Relaxed crystal structures

Pd5BH4 (I4/m), relaxed in r2SCAN:
{"group": "I4/m", "cell": {"a": 6.544, "c": 4.345}, "sites": [["B", "2a", 0, 0, 0], ["Pd", "2b", 0, 0, 0.5], ["Pd", "8h", 0.2999, 0.101, 0], ["H", "8h", 0.1776, 0.3759, 0]]}

Pd6BH3 (P31m), relaxed in r2SCAN:
{"group": "P31m", "cell": {"a": 5.016, "c": 5.021}, "sites": [["B", "1a", 0, 0, 0], ["Pd", "3c", 0.3451, 0, 0.2158], ["Pd", "3c", 0.6694, 0, 0.7314], ["H", "3c", 0.329, 0, 0.5661]]}

Pd5BH4 (R-3m), relaxed in r2SCAN:
{"group": "R-3m", "cell": {"a": 3.07, "c": 36.046}, "sites": [["B", "3a", 0, 0, 0], ["Pd", "3b", 0, 0, 0.5], ["Pd", "6c", 0, 0, 0.098], ["Pd", "6c", 0, 0, 0.3012], ["H", "6c", 0, 0, 0.2465], ["H", "6c", 0, 0, 0.1473]]}

Pd6BH2 (C2/m), relaxed in r2SCAN:
{"group": "C2/m", "cell": {"a": 5.03, "b": 8.758, "c": 4.935, "beta": 109.62}, "sites": [["B", "2b", 0, 0.5, 0], ["H", "4g", 0, 0.1657, 0], ["Pd", "4i", 0.246, 0, 0.2555], ["Pd", "8j", 0.253, 0.3309, 0.2536]]}

Pd2BeB (Amm2), relaxed in PBEsol:
{"group": "Amm2", "cell": {"a": 3.357, "b": 3.078, "c": 8.113}, "sites": [["Pd", "2a", 0, 0, 0.145], ["B", "2a", 0, 0, 0.4213], ["Pd", "2b", 0.5, 0, 0.8557], ["Be", "2b", 0.5, 0, 0.5695]]}

Pd4BH2 (Cmmm), relaxed in r2SCAN:
{"group": "Cmmm", "cell": {"a": 5.749, "b": 8.539, "c": 3.092}, "sites": [["Pd", "4g", 0.2499, 0, 0], ["Pd", "4j", 0, 0.2572, 0.5], ["B", "2c", 0.5, 0, 0.5], ["H", "4i", 0, 0.1454, 0]]}

Pd5BH4 (C2/m), relaxed in r2SCAN:
{"group": "C2/m", "cell": {"a": 10.016, "b": 3.047, "c": 7.507, "beta": 121.15}, "sites": [["B", "2a", 0, 0, 0], ["Pd", "2c", 0, 0, 0.5], ["Pd", "4i", 0.6, 0, 0.9122], ["Pd", "4i", 0.2018, 0, 0.2978], ["H", "4i", 0.5955, 0, 0.6695], ["H", "4i", 0.1965, 0, 0.5453]]}

Pd5BH4 (I4), relaxed in r2SCAN:
{"group": "I4", "cell": {"a": 6.539, "c": 4.368}, "sites": [["B", "2a", 0, 0, 0], ["Pd", "2a", 0, 0, 0.4974], ["Pd", "8c", 0.3001, 0.1017, -0.0066], ["H", "8c", 0.1771, 0.3774, 0.0525]]}

Pd3BH (R-3c), relaxed in r2SCAN:
{"group": "R-3c", "cell": {"a": 5.235, "c": 14.354}, "sites": [["B", "6b", 0, 0, 0], ["H", "6a", 0, 0, 0.25], ["Pd", "18e", 0.3356, 0, 0.25]]}

Pd3BH (R3c), relaxed in r2SCAN:
{"group": "R3c", "cell": {"a": 5.202, "c": 14.426}, "sites": [["B", "6a", 0, 0, 0], ["H", "6a", 0, 0, 0.281], ["Pd", "18b", 0.3332, 0.0017, 0.249]]}
